Relaxed surfaces of Ba3Ta6Si4O26 (P-62m)

Miller indices refer to the conventional cell with roughly a = 9.0 Å, c = 7.8 Å. A slab's termination, or an adsorbate's site, needn't be the most stable one. Unless it was free, the lattice is the bulk crystal's, which may come from another functional.

A (0001) slab (6 Ba, 52 O, 8 Si and 12 Ta atoms), relaxed in r2SCAN with the first 37 atoms held:
78
Lattice="9.0335 0 0 -4.5167 7.8232 0 0 0 29.6091" pbc="T T F"
O 6.501 0 11.768
O 1.266 2.193 11.768
O 4.517 2.608 11.768
O 0 5.215 11.768
O -3.251 5.63 11.768
Si 4.517 2.608 13.368
Si 0 5.215 13.368
O 1.614 0 13.567
O -0.807 1.398 13.567
O 3.71 6.426 13.567
Ta 6.881 0 13.656
Ta 1.076 1.864 13.656
Ta -3.441 5.96 13.656
O 5.451 1.428 13.972
O 3.028 2.388 13.972
O 0.554 3.816 13.972
O 5.071 4.007 13.972
O -1.489 5.435 13.972
O 0.935 6.395 13.972
Ba 3.588 0 15.637
O 6.983 0 15.637
O 1.025 1.775 15.637
Ba -1.794 3.107 15.637
Ba 2.723 4.716 15.637
O -3.492 6.048 15.637
O 5.451 1.428 17.301
O 3.028 2.388 17.301
O 0.554 3.816 17.301
O 5.071 4.007 17.301
O -1.489 5.435 17.301
O 0.935 6.395 17.301
Ta 6.881 0 17.617
Ta 1.076 1.864 17.617
Ta -3.441 5.96 17.617
O 1.614 0 17.707
O -0.807 1.398 17.707
O 3.71 6.426 17.707
O 6.896 0 7.95
O 1.069 1.851 7.95
O -3.448 5.972 7.95
Ba 3.363 0 8.132
Ba -1.682 2.913 8.132
Ba 2.835 4.911 8.132
O 5.423 1.436 9.536
O 3.049 2.409 9.536
O 0.562 3.845 9.536
O 5.079 3.978 9.536
O -1.468 5.414 9.536
O 0.906 6.387 9.536
Ta 6.883 0 9.835
Ta 1.075 1.862 9.835
Ta -3.442 5.961 9.835
O 1.658 0 9.989
O -0.829 1.436 9.989
O 3.688 6.387 9.989
Si 4.517 2.608 10.187
Si 0 5.215 10.187
Si 4.517 2.608 17.968
Si 0 5.215 17.968
O 6.637 0 19.524
O 1.198 2.076 19.524
O -3.318 5.748 19.524
O 4.517 2.608 19.567
O 0 5.215 19.567
Si 4.517 2.608 21.234
Si 0 5.215 21.234
Ta 6.842 0 21.352
Ta 1.096 1.898 21.352
Ta -3.421 5.925 21.352
O 1.51 0 21.617
O -0.755 1.307 21.617
O 3.762 6.516 21.617
O 5.521 1.411 21.704
O 2.978 2.337 21.704
O 0.534 3.747 21.704
O 5.051 4.076 21.704
O -1.539 5.487 21.704
O 1.004 6.412 21.704

A (10-10) slab (6 Ba, 52 O, 8 Si and 12 Ta atoms), relaxed in r2SCAN:
78
Lattice="7.7368 0 0 0 9.0335 0 0 0 31.637" pbc="T T F"
O 1.718 8.321 7.938
O 6.019 8.321 7.938
Ba 0 6.685 8.433
Si 2.277 9.018 9.22
Si 5.46 9.018 9.22
O 3.868 0.066 9.423
O 1.735 1.53 9.519
O 6.002 1.53 9.519
O 3.868 3.388 9.664
O 0 3.618 9.697
Ta 1.952 3.35 10.124
Ta 5.784 3.35 10.124
O 2.008 5.314 10.399
O 5.728 5.314 10.399
O 1.677 8.159 10.537
O 6.059 8.159 10.537
Ta 1.968 6.655 11.775
Ta 5.768 6.655 11.775
Ba 0 0.774 11.928
O 1.941 2.89 11.889
O 5.795 2.89 11.889
O 3.868 6.944 11.876
O 0 6.549 11.952
O 2.068 5.283 13.256
O 5.669 5.283 13.256
O 1.679 8.056 13.335
O 6.058 8.056 13.335
O 0 3.521 13.741
Ta 1.966 3.484 13.841
Ta 5.77 3.484 13.841
O 3.868 3.208 14.01
O 1.651 1.485 14.267
O 6.086 1.485 14.267
Si 2.274 0.004 14.466
O 3.868 0.029 14.498
Si 5.463 0.004 14.466
Ba 0 6.339 14.911
O 1.705 3.972 15.738
O 6.032 3.972 15.738
O 1.705 8.489 15.899
O 6.032 8.489 15.899
Ba 0 1.823 16.726
O 3.868 4.546 17.139
Si 2.274 4.521 17.171
Si 5.463 4.521 17.171
O 1.651 6.002 17.37
O 6.086 6.002 17.37
O 3.868 7.725 17.627
Ta 1.966 8 17.796
Ta 5.77 8 17.796
O 0 8.038 17.896
O 1.679 3.54 18.302
O 6.058 3.54 18.302
O 2.068 0.766 18.381
O 5.669 0.766 18.381
O 0 2.032 19.685
Ba 0 5.29 19.709
O 1.941 7.407 19.748
O 5.795 7.407 19.748
O 3.868 2.427 19.761
Ta 1.968 2.138 19.862
Ta 5.768 2.138 19.862
O 1.677 3.642 21.1
O 6.059 3.642 21.1
O 2.008 0.797 21.238
O 5.728 0.797 21.238
Ta 1.952 7.866 21.513
Ta 5.784 7.866 21.513
O 0 8.135 21.94
O 3.868 7.905 21.973
O 1.735 6.046 22.118
O 6.002 6.046 22.118
O 3.868 4.583 22.214
Si 2.277 4.502 22.417
Si 5.46 4.502 22.417
Ba 0 2.168 23.204
O 1.718 3.804 23.699
O 6.019 3.804 23.699

A (0001) slab (12 Ba, 104 O, 16 Si and 24 Ta atoms), relaxed in r2SCAN:
156
Lattice="9.0335 0 0 0 15.6464 0 0 0 31.2735" pbc="T T F"
O 0.904 13.382 7.728
O 2.076 8.059 7.755
O 5.67 9.958 7.754
Ba 8.345 7.839 8.081
Ba 2.68 10.961 8.147
Ba 7.283 12.457 8.15
O 1.498 0.131 9.401
O 0.504 3.707 9.443
O 7.522 5.499 9.364
O 5.599 14.221 9.413
O 5.464 1.361 9.531
O 0.907 6.347 9.528
O 3.853 6.413 9.519
Ta 2.427 7.687 9.512
O 6.123 7.734 9.513
O 7.614 10.152 9.477
O 3.036 13.31 9.503
Ta 1.099 13.917 9.46
O 2.973 2.405 9.591
O 5.135 4 9.571
O 0.972 9.258 9.64
Ta 5.6 9.616 9.554
O 5.043 11.679 9.585
O 8.196 14.367 9.618
O 3.742 9.16 9.705
O 0.544 11.835 9.676
O 8.246 1.347 9.855
Ta 1.111 1.939 10.001
Si 8.992 5.117 10.004
Ta 5.63 5.815 9.971
Ta 6.838 0.095 10.07
Si 4.512 2.57 10.062
Si 4.547 13.153 10.068
Si 0.015 10.417 10.209
O 8.893 5.088 11.618
O 2.17 7.778 11.588
O 5.823 9.857 11.621
O 1.15 13.718 11.602
O 4.544 2.557 11.693
O 5.734 5.776 11.749
O 4.578 13.28 11.674
O 1.211 2.022 11.792
O 8.881 10.37 11.785
O 6.589 15.627 11.842
Si 9.003 5.194 13.221
Si 4.523 2.59 13.294
Si 4.526 13.086 13.26
Ta 2.359 7.814 13.405
Ta 5.607 9.695 13.439
Si 9.013 10.424 13.363
Ta 1.077 13.785 13.421
O 3.728 9.214 13.501
O 3.706 6.421 13.592
O 6.132 7.829 13.626
O 8.223 14.244 13.63
O 8.212 1.409 13.674
O 0.904 6.422 13.742
O 1.606 15.645 13.674
Ta 1.071 1.851 13.83
Ta 5.577 5.972 13.823
O 5.086 11.645 13.768
O 3.005 13.234 13.824
Ta 6.906 0.001 13.864
O 3.029 2.391 13.919
O 0.579 3.836 13.873
O 5.075 4 13.89
O 7.543 5.419 13.9
O 0.964 9.249 13.902
O 0.572 11.846 13.874
O 5.438 1.418 13.959
O 7.539 10.208 14.01
O 5.43 14.212 14.009
O 2.419 7.793 15.549
Ba 2.73 10.963 15.534
Ba 2.688 4.693 15.63
Ba 8.147 7.805 15.594
O 5.51 9.712 15.581
Ba 7.205 12.516 15.644
O 1.06 13.808 15.606
O 0.993 1.889 15.692
Ba 7.247 3.139 15.739
O 5.577 5.985 15.668
Ba 3.63 15.629 15.679
O 6.935 15.616 15.724
O 3.022 2.385 17.264
O 0.913 6.388 17.264
O 0.921 9.241 17.315
O 5.48 1.426 17.372
O 5.089 4.022 17.4
O 7.522 5.411 17.449
Ta 2.389 7.825 17.41
Ta 5.587 9.674 17.443
O 7.546 10.214 17.355
O 5.096 11.659 17.401
O 0.558 11.824 17.383
O 3.026 13.242 17.374
O 0.569 3.822 17.506
Ta 1.06 13.795 17.451
O 5.421 14.245 17.532
O 1.616 0.005 17.648
O 3.706 6.421 17.643
O 6.123 7.821 17.6
O 3.696 9.232 17.6
O 8.222 14.245 17.681
O 8.245 1.391 17.773
Ta 1.091 1.872 17.835
Si 4.496 2.6 17.91
Ta 5.593 5.962 17.852
Ta 6.875 15.638 17.868
Si 0.01 5.263 18.013
Si 0.007 10.414 17.98
Si 4.487 13.018 18.053
O 2.072 7.804 19.432
O 4.365 2.547 19.489
O 5.728 9.845 19.481
O 1.217 13.599 19.524
O 0.061 5.457 19.6
O 0.028 10.38 19.58
O 1.306 2.034 19.653
O 5.667 5.895 19.672
O 4.376 12.911 19.655
O 6.686 15.601 19.685
Si 4.532 2.594 21.065
Si 0.031 5.33 21.206
Ta 2.322 7.918 21.204
Si 9.029 10.393 21.212
Ta 5.628 9.762 21.272
Si 4.476 12.941 21.27
Ta 1.113 13.639 21.303
O 3.729 9.17 21.419
O 8.258 1.337 21.568
O 5.488 1.435 21.634
O 5.06 4.012 21.597
Ta 1.083 1.793 21.72
O 0.526 3.856 21.688
O 3.679 6.543 21.656
O 0.947 9.184 21.743
O 7.49 10.228 21.682
O 0.619 11.823 21.702
O 5.424 14.17 21.746
O 3.098 2.329 21.797
O 7.553 5.487 21.77
Ta 5.616 6.093 21.813
O 5.02 11.53 21.83
O 8.37 14.236 21.754
Ta 6.943 15.51 21.762
O 1.607 15.558 21.76
O 1.082 6.397 21.86
O 6.014 7.955 21.873
O 3.005 13.323 21.91
Ba 7.197 3.138 23.127
Ba 2.767 4.634 23.123
Ba 3.828 0.016 23.192
O 6.592 0.236 23.518
O 1.153 2.135 23.519
O 5.421 5.559 23.546
